Relaxed structures from a DFT study of these cases:
- the reaction [C4H9S]* + Ru(EtCp)2 → EtCp* + [C4H9S]Ru(EtCp) (Ru(EtCp)2 = bis(ethylcyclopentadienyl)ruthenium) at a full inhibitor layer of butanethiol (bound by BuSH + OH* → C4H9S* + H2O; 3.1 per nm²), less one molecule per cell, on amorphous Ta2O5 with 4.7 OH per nm²
- bis(ethylcyclopentadienyl)ruthenium adsorbed on a full inhibitor layer of butanethiol (bound by BuSH + OH* → C4H9S* + H2O; 3.1 per nm²), less one molecule per cell, on amorphous Ta2O5 with 4.7 OH per nm²
- the reaction O-H* + Ru(EtCp)2 → O-Ru(EtCp)* + EtCpH (Ru(EtCp)2 = bis(ethylcyclopentadienyl)ruthenium) at a full inhibitor layer of butanethiol (bound by BuSH + OH* → C4H9S* + H2O; 3.1 per nm²), less one molecule per cell, on amorphous Ta2O5 with 4.7 OH per nm²
- the reaction [C4H9S]* + Ru(EtCp)2 → EtCp* + [C4H9S]Ru(EtCp) (Ru(EtCp)2 = bis(ethylcyclopentadienyl)ruthenium) at a full inhibitor layer of butanethiol (bound by BuSH + OH* → C4H9S* + H2O; 3.1 per nm²) on amorphous Ta2O5 with 4.7 OH per nm²
- the reaction O-H* + Ru(EtCp)2 → O-Ru(EtCp)* + EtCpH (Ru(EtCp)2 = bis(ethylcyclopentadienyl)ruthenium) at a full inhibitor layer of butanethiol (bound by BuSH + OH* → C4H9S* + H2O; 3.1 per nm²) on amorphous Ta2O5 with 4.7 OH per nm²
- bis(ethylcyclopentadienyl)ruthenium adsorbed on a full inhibitor layer of butanethiol (bound by BuSH + OH* → C4H9S* + H2O; 3.1 per nm²) on amorphous Ta2O5 with 4.7 OH per nm²

They can include metastable forms and reference structures, such as a clean host or a free molecule. Learned potentials proposed many of the starting structures, and made any amorphous part.

A slab (C16H44O62S4Ta24), relaxed in r2SCAN+rVV10 with the first 49 atoms held:
150
Lattice="11.1278 0 0 -0.443 11.4116 0 0 0 30" pbc="T T F"
H 3.724 9.519 6
H 2.882 7.387 6.176
O 2.842 9.295 6.318
O 2.924 6.495 6.567
H 0.595 9.244 6.573
H 1.854 0.684 7.546
O 0.745 9.534 7.479
H 6.773 5.905 7.679
O 9.882 7.999 7.74
O 7.698 6.181 7.752
O 4.599 10.291 7.785
O 2.536 0.328 8.125
O 4.84 5.154 8.054
Ta 2.679 9.712 8.248
Ta 3.183 6.081 8.387
O 7.596 0.341 8.471
O 9.711 10.951 8.577
H 5.228 4.593 8.747
O 1.61 5.16 8.701
O 10.525 2.332 8.774
O 10.202 5.142 8.752
Ta 9.133 6.652 8.841
O 3.209 7.957 8.753
Ta 5.841 0.005 9.033
O 1.934 2.64 8.963
Ta 10.502 9.309 9.037
O 4.866 1.625 9.154
Ta 9.224 1.087 9.33
Ta 0.371 3.85 9.551
O 7.918 2.576 9.663
O 1.227 9.525 9.707
Ta 3.028 1.444 9.814
O 8.508 8.423 9.819
O 3.427 10.754 9.916
O -0.254 7.551 10.129
O 3.652 5.793 10.381
O 8.093 5.995 10.474
O 5.946 4.169 10.618
O 5.814 10.594 10.649
Ta 7.89 4.029 10.814
O 9.86 3.814 10.904
O 9.649 0.663 11.041
O 5.704 8.032 10.97
O 10.435 9.963 11.014
O 1.763 1.004 11.234
O 3.557 2.826 11.165
O 1.224 3.877 11.188
Ta 7.494 7.897 11.373
O 2.809 8.551 11.393
Ta 4.314 4.61 11.554
Ta 0.803 8.42 11.566
Ta 4.367 9.512 11.566
Ta -0.223 11.391 12.234
O 1.311 6.814 12.516
O 7.637 9.388 12.513
O 3.777 11.155 12.537
O -0.039 2.022 12.576
O 7.993 3.513 12.588
Ta 1.952 2.715 12.708
O 10.212 8.057 12.7
O 1.01 9.976 12.72
O 2.911 4.608 12.949
O 5.362 5.531 12.868
Ta 10.009 3.571 12.989
O 9.954 5.401 13.021
O 7.706 6.795 12.989
O 4.832 8.937 13.303
O 9.681 10.991 13.635
O 3.58 2.269 13.653
O 1.634 0.862 13.784
O 0.78 3.931 13.832
Ta 3.489 0.373 14.093
Ta 1.705 5.793 14.111
Ta 9.626 7.025 14.095
Ta 8.119 10.18 14.221
O 7.432 0.288 14.3
Ta 6.503 5.897 14.301
O 2.996 7.148 14.605
O 9.372 3.092 14.761
O 0.117 6.628 14.94
O 8.654 8.466 14.966
Ta 4.146 8.533 15.073
O 3.035 10.057 15.063
O 6.3 4.235 15.217
O 8.333 5.66 15.168
O 5.666 7.168 15.261
O 4.911 0.816 15.37
O 6.103 9.719 15.503
H 1.097 2.97 15.827
Ta 8.032 3.768 15.885
Ta 6.601 0.438 16.085
S 2.47 4.916 16.269
H 6.378 9.179 16.258
O 7.302 2.147 16.542
H 1.416 0.674 16.628
S 8.626 11.036 16.605
C 1.527 3.414 16.723
H 3.336 2.27 16.861
H 10.608 8.967 17.12
H 4.847 6.16 17.21
H 8.136 8.774 17.309
C 2.413 2.407 17.436
H 0.695 3.729 17.36
S 4.033 8.404 17.537
C 1.72 1.058 17.612
C 8.664 9.62 17.758
O 5.634 11.165 17.763
H 3.123 11.366 17.779
S 8.787 4.551 17.968
C 4.907 6.862 18.039
H 5.196 10.317 17.985
C 10.102 9.227 18.057
H 0.783 1.19 18.167
H 5.959 7.106 18.212
C 2.618 0.049 18.311
H 0.979 7.289 18.349
H 2.721 2.8 18.412
H 1.726 10.468 18.354
H 9.542 2.302 18.48
H 10.631 10.094 18.465
H 9.627 7.211 18.636
H 4.971 4.275 18.681
H 8.134 9.932 18.66
C 8.924 3.029 19.012
C 10.196 8.058 19.032
H 7.92 2.618 19.114
H 3.227 6.031 19.068
H 2.849 0.366 19.332
C 4.287 6.222 19.267
C 0.511 7.635 19.275
H -0.072 4.678 19.564
C 4.995 4.905 19.578
H 1.11 8.468 19.653
H 6.053 5.101 19.786
H 0.473 3.048 19.9
H 0.573 6.827 20.006
H 9.718 8.336 19.979
H 4.34 6.898 20.127
C 10.976 3.861 20.288
C 9.528 3.393 20.358
H 3.325 3.902 20.522
C 4.364 4.157 20.744
H 8.913 4.165 20.832
H 9.46 2.505 20.998
H 4.894 3.227 20.957
C 0.37 4.324 21.641
H 1.396 4.686 21.573
H 4.369 4.763 21.653
H 10.885 5.139 22.033
H 0.349 3.513 22.373

A slab (C30H62O62RuS4Ta24), relaxed in r2SCAN+rVV10 with the first 49 atoms held:
183
Lattice="11.1278 0 0 -0.443 11.4116 0 0 0 32.5" pbc="T T F"
H 3.724 9.519 6
H 2.882 7.387 6.176
O 2.842 9.295 6.318
O 2.924 6.495 6.567
H 0.595 9.244 6.573
H 1.854 0.684 7.546
O 0.745 9.534 7.479
H 6.773 5.905 7.679
O 9.882 7.999 7.74
O 7.698 6.181 7.752
O 4.599 10.291 7.785
O 2.536 0.328 8.125
O 4.84 5.154 8.054
Ta 2.679 9.712 8.248
Ta 3.183 6.081 8.387
O 7.596 0.341 8.471
O 9.711 10.951 8.577
H 5.228 4.593 8.747
O 1.61 5.16 8.701
O 10.525 2.332 8.774
O 10.202 5.142 8.752
Ta 9.133 6.652 8.841
O 3.209 7.957 8.753
Ta 5.841 0.005 9.033
O 1.934 2.64 8.963
Ta 10.502 9.309 9.037
O 4.866 1.625 9.154
Ta 9.224 1.087 9.33
Ta 0.371 3.85 9.551
O 7.918 2.576 9.663
O 1.227 9.525 9.707
Ta 3.028 1.444 9.814
O 8.508 8.423 9.819
O 3.427 10.754 9.916
O -0.254 7.551 10.129
O 3.652 5.793 10.381
O 8.093 5.995 10.474
O 5.946 4.169 10.618
O 5.814 10.594 10.649
Ta 7.89 4.029 10.814
O 9.86 3.814 10.904
O 9.649 0.663 11.041
O 5.704 8.032 10.97
O 10.435 9.963 11.014
O 1.763 1.004 11.234
O 3.557 2.826 11.165
O 1.224 3.877 11.188
Ta 7.494 7.897 11.373
O 2.809 8.551 11.393
Ta 4.323 4.619 11.561
Ta 0.796 8.422 11.559
Ta 4.376 9.512 11.601
Ta -0.214 11.394 12.23
O 1.261 6.784 12.467
O 7.686 9.401 12.479
O -0.018 2.014 12.558
O 7.998 3.484 12.574
O 3.817 11.148 12.575
Ta 1.978 2.7 12.696
O 10.19 8.067 12.704
O 0.985 9.97 12.732
Ta 10.03 3.563 12.948
O 2.907 4.588 12.945
O 5.343 5.545 12.886
O 9.932 5.402 12.997
O 7.66 6.799 12.988
O 4.857 8.931 13.36
O 3.617 2.265 13.64
O 9.685 11.12 13.671
O 1.664 0.873 13.792
O 0.764 3.927 13.778
Ta 3.521 0.387 14.135
Ta 1.671 5.783 14.064
Ta 9.603 6.996 14.076
Ta 8.187 10.16 14.198
Ta 6.468 5.928 14.34
O 3.007 7.051 14.495
O 6.756 11.285 14.452
O 9.383 3.072 14.711
O 0.101 6.646 14.923
O 8.578 8.431 14.931
O 2.913 9.997 14.978
O 8.297 5.646 15.137
Ta 4.052 8.503 15.087
O 6.274 4.219 15.192
O 5.617 7.17 15.341
O 4.78 0.793 15.56
H 0.855 2.937 15.625
Ta 8.001 3.687 15.809
O 5.487 9.711 16.181
H 1.076 0.594 16.338
S 2.284 4.794 16.255
Ta 6.446 0.294 16.368
O 7.358 2.039 16.391
C 1.196 3.353 16.568
S 8.47 10.831 16.706
H 2.924 2.166 16.885
H 0.312 3.716 17.094
H 5.203 9.4 17.061
H 8.036 8.511 17.186
H 10.504 8.629 17.167
C 1.938 2.288 17.349
C 1.267 0.92 17.368
S 3.345 8.071 17.42
H 4.419 5.909 17.585
C 8.539 9.317 17.723
H 2.73 11.362 17.703
H 0.278 0.966 17.84
S 8.789 4.6 17.852
H 1.358 10.297 17.965
O 6.095 0.235 18.144
C 9.975 8.96 18.069
C 1.706 11.322 18.087
H 4.302 2.608 18.207
C 4.439 6.82 18.185
H 5.465 7.203 18.185
H 9.999 2.533 18.263
H 2.118 2.634 18.374
H 10.487 9.862 18.416
H 0.81 6.979 18.54
H 7.98 9.537 18.632
H 6.906 2.899 18.705
C 9.541 3.293 18.897
H 9.468 7.02 18.855
H 5.984 9.516 18.989
H 2.2 0.132 19.159
C 4.749 2.603 19.186
H 0.209 4.442 19.181
C 10.065 7.887 19.15
H 8.853 0.115 19.445
C 0.373 7.462 19.417
H 3.409 9.879 19.402
C 6.15 2.771 19.46
H 8.762 2.809 19.485
H 3.087 5.899 19.575
C 3.966 6.554 19.609
H 1.003 8.326 19.65
C 10.564 3.97 19.798
C 5.585 9.515 20.001
Ru 5.551 0.778 20.13
H 5.282 4.939 20.125
H 3.623 7.491 20.062
H 9.617 8.275 20.073
C 4.21 10.125 20.082
H 0.588 2.21 20.261
H 10.072 4.787 20.339
H 0.439 6.766 20.258
C 4.095 2.413 20.42
H 5.977 6.51 20.382
H 5.618 8.481 20.374
C 9.067 0.058 20.514
C 5.047 5.939 20.486
H 3.039 2.237 20.558
H 9.694 11.284 20.645
C 0.088 3.025 20.799
H 8.835 1.033 20.942
C 6.349 2.712 20.855
H 8.14 9.406 20.89
C 6.314 10.462 20.93
H 1.854 4.248 21.086
C 7.789 10.394 21.202
C 4.051 10.744 21.334
H 10.448 2.551 21.42
H 7.289 2.828 21.372
C 5.074 2.469 21.473
C 1.079 3.767 21.688
H 3.12 11.048 21.792
C 5.367 10.95 21.865
C 4.639 5.895 21.951
H 3.705 5.341 22.082
H 0.575 4.553 22.257
H 4.471 6.905 22.336
H 7.961 10.449 22.283
H 1.567 3.099 22.402
H 5.402 5.423 22.574
H 5.604 11.405 22.816
C 4.784 2.429 22.943
H 4.265 1.499 23.198
H 4.071 3.231 23.161
H 6.771 1.845 23.628
H 6.477 3.579 23.658
C 6.013 2.606 23.826
H 5.742 2.543 24.88

A slab (C23H52O62RuS4Ta24), relaxed in r2SCAN+rVV10 with the first 49 atoms held:
166
Lattice="11.1278 0 0 -0.443 11.4116 0 0 0 32.5" pbc="T T F"
H 3.724 9.519 6
H 2.882 7.387 6.176
O 2.842 9.295 6.318
O 2.924 6.495 6.567
H 0.595 9.244 6.573
H 1.854 0.684 7.546
O 0.745 9.534 7.479
H 6.773 5.905 7.679
O 9.882 7.999 7.74
O 7.698 6.181 7.752
O 4.599 10.291 7.785
O 2.536 0.328 8.125
O 4.84 5.154 8.054
Ta 2.679 9.712 8.248
Ta 3.183 6.081 8.387
O 7.596 0.341 8.471
O 9.711 10.951 8.577
H 5.228 4.593 8.747
O 1.61 5.16 8.701
O 10.525 2.332 8.774
O 10.202 5.142 8.752
Ta 9.133 6.652 8.841
O 3.209 7.957 8.753
Ta 5.841 0.005 9.033
O 1.934 2.64 8.963
Ta 10.502 9.309 9.037
O 4.866 1.625 9.154
Ta 9.224 1.087 9.33
Ta 0.371 3.85 9.551
O 7.918 2.576 9.663
O 1.227 9.525 9.707
Ta 3.028 1.444 9.814
O 8.508 8.423 9.819
O 3.427 10.754 9.916
O -0.254 7.551 10.129
O 3.652 5.793 10.381
O 8.093 5.995 10.474
O 5.946 4.169 10.618
O 5.814 10.594 10.649
Ta 7.89 4.029 10.814
O 9.86 3.814 10.904
O 9.649 0.663 11.041
O 5.704 8.032 10.97
O 10.435 9.963 11.014
O 1.763 1.004 11.234
O 3.557 2.826 11.165
O 1.224 3.877 11.188
Ta 7.494 7.897 11.373
O 2.809 8.551 11.393
Ta 4.317 4.612 11.559
Ta 0.798 8.426 11.57
Ta 4.365 9.508 11.558
Ta -0.231 11.4 12.234
O 1.336 6.831 12.542
O 7.64 9.386 12.502
O -0.045 2.029 12.566
O 7.989 3.517 12.589
O 3.79 11.117 12.553
Ta 1.948 2.714 12.701
O 10.232 8.056 12.716
O 1.018 9.987 12.713
O 5.365 5.528 12.877
Ta 10.003 3.576 12.99
O 2.91 4.604 12.951
O 9.948 5.407 13.018
O 7.707 6.797 12.995
O 4.814 8.879 13.312
O 3.573 2.239 13.625
O 9.682 11.003 13.638
O 1.609 0.865 13.783
O 0.771 3.938 13.82
Ta 3.461 0.35 14.092
Ta 1.696 5.786 14.118
Ta 9.614 7.027 14.105
Ta 8.106 10.203 14.211
O 7.397 0.248 14.272
Ta 6.512 5.885 14.316
O 2.993 7.119 14.703
O 9.372 3.087 14.76
O 0.112 6.612 14.954
O 8.643 8.464 14.958
Ta 4.171 8.517 15.065
O 3.035 10.018 15.065
O 6.3 4.228 15.224
O 8.335 5.652 15.187
O 5.662 7.126 15.31
O 4.832 0.815 15.373
O 6.061 9.694 15.519
H 0.982 2.938 15.754
Ta 8.027 3.732 15.896
Ta 6.513 0.388 16.12
S 2.452 4.795 16.232
H 1.367 0.63 16.254
H 6.319 9.189 16.307
O 7.276 2.121 16.479
S 8.564 11.036 16.61
C 1.434 3.338 16.66
H 3.23 2.178 16.848
H 10.546 9.024 16.839
H 4.676 6.102 17.229
C 1.562 0.9 17.3
C 2.256 2.258 17.345
H 0.614 3.689 17.295
H 8.061 8.769 17.272
H 0.869 7.055 17.579
S 4.179 8.405 17.654
C 8.661 9.579 17.697
H 1.612 10.225 17.726
O 5.544 11.184 17.738
H 2.993 11.309 17.671
H 0.565 0.967 17.753
C 10.104 9.121 17.837
S 8.821 4.392 18.026
C 1.946 11.231 17.978
H 9.21 1.989 18.096
C 4.683 6.705 18.135
H 9.551 7.067 18.095
H 2.472 2.536 18.384
H 10.679 9.894 18.356
H 5.712 6.769 18.497
C 0.503 7.246 18.591
C 10.216 7.794 18.573
H 4.381 4.074 18.706
H 2.781 5.945 18.717
H 8.222 9.864 18.656
C 9.042 2.754 18.854
H 0.546 6.301 19.138
H 1.198 7.943 19.068
H 1.914 11.334 19.065
C 3.768 6.074 19.163
H -0.005 3.041 19.28
Ru 4.928 10.02 19.264
H 8.101 2.518 19.355
C 4.303 4.712 19.594
H 7.424 7.69 19.607
H 9.851 7.913 19.597
H 10.406 0.642 19.719
C 10.209 2.781 19.824
H 5.324 4.817 19.985
H 3.644 6.731 20.03
H 2.384 3.969 20.27
C 10.392 1.42 20.493
H 10.064 3.559 20.581
C 3.411 4.053 20.637
H 5.967 0.992 20.727
H 1.415 1.529 20.672
C 7.469 7.495 20.68
H 7.83 6.475 20.816
H 7.305 10.377 20.811
H 3.756 3.048 20.892
C 6.232 10.283 20.898
C 5.299 11.36 20.885
H 5.414 6.923 20.994
C 3.99 10.788 20.984
H 3.06 11.337 20.957
H 9.525 1.207 21.129
H 8.212 8.17 21.108
C 5.507 9.04 21.082
C 4.121 9.368 21.146
C 0.547 1.349 21.31
C 6.109 7.694 21.328
H 3.308 8.668 21.267
H 3.381 4.641 21.559
H 0.67 0.372 21.782
H 0.557 2.106 22.098
H 6.2 7.566 22.414

A slab (C16H44O62S4Ta24), relaxed in r2SCAN+rVV10 with the first 49 atoms held:
150
Lattice="11.1278 0 0 -0.443 11.4116 0 0 0 30" pbc="T T F"
H 3.724 9.519 6
H 2.882 7.387 6.176
O 2.842 9.295 6.318
O 2.924 6.495 6.567
H 0.595 9.244 6.573
H 1.854 0.684 7.546
O 0.745 9.534 7.479
H 6.773 5.905 7.679
O 9.882 7.999 7.74
O 7.698 6.181 7.752
O 4.599 10.291 7.785
O 2.536 0.328 8.125
O 4.84 5.154 8.054
Ta 2.679 9.712 8.248
Ta 3.183 6.081 8.387
O 7.596 0.341 8.471
O 9.711 10.951 8.577
H 5.228 4.593 8.747
O 1.61 5.16 8.701
O 10.525 2.332 8.774
O 10.202 5.142 8.752
Ta 9.133 6.652 8.841
O 3.209 7.957 8.753
Ta 5.841 0.005 9.033
O 1.934 2.64 8.963
Ta 10.502 9.309 9.037
O 4.866 1.625 9.154
Ta 9.224 1.087 9.33
Ta 0.371 3.85 9.551
O 7.918 2.576 9.663
O 1.227 9.525 9.707
Ta 3.028 1.444 9.814
O 8.508 8.423 9.819
O 3.427 10.754 9.916
O -0.254 7.551 10.129
O 3.652 5.793 10.381
O 8.093 5.995 10.474
O 5.946 4.169 10.618
O 5.814 10.594 10.649
Ta 7.89 4.029 10.814
O 9.86 3.814 10.904
O 9.649 0.663 11.041
O 5.704 8.032 10.97
O 10.435 9.963 11.014
O 1.763 1.004 11.234
O 3.557 2.826 11.165
O 1.224 3.877 11.188
Ta 7.494 7.897 11.373
O 2.809 8.551 11.393
Ta 4.314 4.607 11.556
Ta 0.804 8.423 11.562
Ta 4.366 9.517 11.556
Ta -0.221 11.394 12.232
O 1.307 6.81 12.501
O 7.644 9.391 12.505
O 3.783 11.171 12.515
O -0.049 2.028 12.582
O 8.001 3.496 12.588
Ta 1.942 2.724 12.708
O 10.212 8.059 12.7
O 1.01 9.979 12.715
O 2.893 4.616 12.929
O 5.355 5.498 12.904
Ta 10.001 3.574 13
O 9.951 5.404 12.994
O 7.676 6.797 12.999
O 4.841 8.957 13.294
O 3.575 2.29 13.647
O 9.692 10.988 13.644
O 1.635 0.869 13.772
O 0.785 3.928 13.861
Ta 3.492 0.387 14.071
Ta 1.701 5.797 14.095
Ta 9.617 7.016 14.084
Ta 8.129 10.176 14.215
O 7.446 0.285 14.283
Ta 6.475 5.908 14.34
O 2.95 7.218 14.552
O 9.379 3.156 14.796
O 0.103 6.59 14.942
O 8.635 8.449 14.95
Ta 4.127 8.558 15.049
O 3.008 10.083 15.024
O 8.329 5.67 15.158
O 4.912 0.834 15.349
O 6.304 4.262 15.29
O 5.61 7.163 15.316
O 6.076 9.724 15.491
H 2.029 2.72 15.751
Ta 8.047 3.805 15.938
Ta 6.599 0.451 16.057
S 2.695 5.004 16.188
H 6.362 9.204 16.255
O 7.309 2.151 16.512
C 2.03 3.361 16.633
S 8.606 10.963 16.628
H 0.99 3.48 16.949
H 10.274 8.443 17.078
H 2.499 0.67 17.189
H 7.876 8.741 17.279
H 3.909 2.684 17.424
S 3.842 8.617 17.502
C 2.859 2.723 17.737
H 5.753 7.14 17.655
C 8.52 9.5 17.731
O 5.604 11.202 17.741
H 0.076 10.563 17.842
H 5.004 10.427 17.871
C 9.884 8.877 18.002
C 2.369 1.317 18.067
S 8.755 4.512 18.074
H 1.29 1.345 18.262
C 4.947 7.417 18.337
H 4.358 6.516 18.524
H 2.819 3.351 18.634
C -0.208 9.825 18.597
H 6.602 3.585 18.718
H 9.711 8.04 18.691
H 8.049 9.849 18.651
H 8.208 1.636 18.831
H 0.696 9.248 18.812
H 4.177 0.704 19.08
C 7.574 3.655 19.21
C 3.1 0.707 19.254
H 6.003 8.958 19.396
H 2.35 11.085 19.426
H 7.279 6.795 19.568
C 5.507 8.007 19.621
H 9.624 11.233 19.63
C 8.042 2.295 19.688
C 10.438 10.539 19.853
H 7.467 4.35 20.045
H 6.038 1.64 20.09
H 2.907 1.278 20.167
H 9.002 2.394 20.206
H 7.03 11.028 20.197
C 6.505 7.073 20.295
H 4.69 8.246 20.309
H 0.113 11.118 20.313
C 6.997 1.675 20.616
H 5.996 6.144 20.575
H 10.072 9.827 20.599
C 7.374 0.272 21.064
H 7.689 8.617 21.247
H 6.853 2.323 21.488
C 7.154 7.703 21.52
H 8.323 0.264 21.604
H 6.167 11.254 21.716
H 7.87 7.026 21.99
H 6.405 7.972 22.268

A slab (C16H44O62S4Ta24), relaxed in r2SCAN+rVV10 with the first 49 atoms held:
150
Lattice="11.1278 0 0 -0.443 11.4116 0 0 0 30" pbc="T T F"
H 3.724 9.519 6
H 2.882 7.387 6.176
O 2.842 9.295 6.318
O 2.924 6.495 6.567
H 0.595 9.244 6.573
H 1.854 0.684 7.546
O 0.745 9.534 7.479
H 6.773 5.905 7.679
O 9.882 7.999 7.74
O 7.698 6.181 7.752
O 4.599 10.291 7.785
O 2.536 0.328 8.125
O 4.84 5.154 8.054
Ta 2.679 9.712 8.248
Ta 3.183 6.081 8.387
O 7.596 0.341 8.471
O 9.711 10.951 8.577
H 5.228 4.593 8.747
O 1.61 5.16 8.701
O 10.525 2.332 8.774
O 10.202 5.142 8.752
Ta 9.133 6.652 8.841
O 3.209 7.957 8.753
Ta 5.841 0.005 9.033
O 1.934 2.64 8.963
Ta 10.502 9.309 9.037
O 4.866 1.625 9.154
Ta 9.224 1.087 9.33
Ta 0.371 3.85 9.551
O 7.918 2.576 9.663
O 1.227 9.525 9.707
Ta 3.028 1.444 9.814
O 8.508 8.423 9.819
O 3.427 10.754 9.916
O -0.254 7.551 10.129
O 3.652 5.793 10.381
O 8.093 5.995 10.474
O 5.946 4.169 10.618
O 5.814 10.594 10.649
Ta 7.89 4.029 10.814
O 9.86 3.814 10.904
O 9.649 0.663 11.041
O 5.704 8.032 10.97
O 10.435 9.963 11.014
O 1.763 1.004 11.234
O 3.557 2.826 11.165
O 1.224 3.877 11.188
Ta 7.494 7.897 11.373
O 2.809 8.551 11.393
Ta 4.314 4.607 11.555
Ta 0.804 8.425 11.562
Ta 4.367 9.516 11.557
Ta -0.221 11.396 12.231
O 1.311 6.809 12.503
O 7.646 9.391 12.503
O 3.786 11.166 12.516
O -0.052 2.031 12.583
O 8.001 3.496 12.59
Ta 1.942 2.725 12.708
O 10.217 8.057 12.703
O 1.011 9.98 12.713
O 2.893 4.617 12.928
O 5.352 5.508 12.899
Ta 9.998 3.575 13.008
O 9.956 5.404 12.994
O 7.678 6.798 12.998
O 4.836 8.948 13.296
O 3.579 2.289 13.638
O 9.692 10.99 13.64
O 1.635 0.87 13.772
O 0.788 3.924 13.868
Ta 3.493 0.388 14.069
Ta 1.696 5.795 14.09
Ta 9.616 7.016 14.086
Ta 8.128 10.179 14.214
O 7.438 0.279 14.275
Ta 6.472 5.915 14.336
O 2.938 7.219 14.571
O 9.383 3.174 14.81
O 0.102 6.587 14.944
O 8.639 8.452 14.952
O 3.015 10.087 15.032
Ta 4.123 8.555 15.054
O 8.322 5.675 15.152
O 4.912 0.838 15.344
O 6.294 4.259 15.274
O 5.606 7.159 15.322
O 6.081 9.72 15.49
H 2.223 2.664 15.762
Ta 8.026 3.81 15.937
Ta 6.596 0.443 16.056
S 2.712 4.992 16.176
H 6.363 9.192 16.251
O 7.302 2.146 16.493
C 2.152 3.315 16.634
S 8.61 10.988 16.614
H 1.098 3.361 16.923
H 10.335 8.526 17.038
H 2.82 0.664 17.327
H 7.941 8.761 17.293
H 4.058 2.785 17.468
S 3.886 8.6 17.511
H 4.622 6.318 17.681
C 8.573 9.537 17.733
O 5.605 11.204 17.741
C 3.003 2.767 17.768
H 0.066 10.697 17.764
H 5.056 10.404 17.917
C 9.961 8.954 17.972
S 8.574 4.52 18.118
H 5.917 7.443 18.136
C 2.603 1.348 18.158
C 4.852 7.221 18.25
H 1.519 1.308 18.313
C -0.139 9.937 18.523
H 2.912 3.425 18.64
H 6.242 3.994 18.558
H 9.836 8.118 18.671
H 0.802 9.399 18.671
H 8.107 9.882 18.657
H 7.308 2.646 18.979
C 7.181 3.727 19.048
H 4.406 0.948 19.288
H 2.842 5.721 19.34
C 3.324 0.866 19.41
H 2.371 7.386 19.571
H 2.651 11.232 19.626
C 4.488 7.044 19.716
H 9.695 11.26 19.668
C 10.559 10.609 19.821
C 3.046 6.61 19.946
H 5.16 6.282 20.131
H 0.233 11.226 20.23
H 3.034 1.465 20.279
H 4.693 7.97 20.266
C 7.173 4.197 20.491
H 7.14 5.291 20.525
H 10.29 9.868 20.579
H 5.053 3.901 20.713
H 8.103 3.896 20.982
H 6.018 2.525 21.2
C 5.974 3.618 21.238
C 2.755 6.33 21.413
H 1.719 6.021 21.564
H 3.398 5.535 21.799
H 2.928 7.22 22.025
C 5.912 4.09 22.684
H 5.838 5.179 22.737
H 5.048 3.671 23.202
H 6.808 3.79 23.232
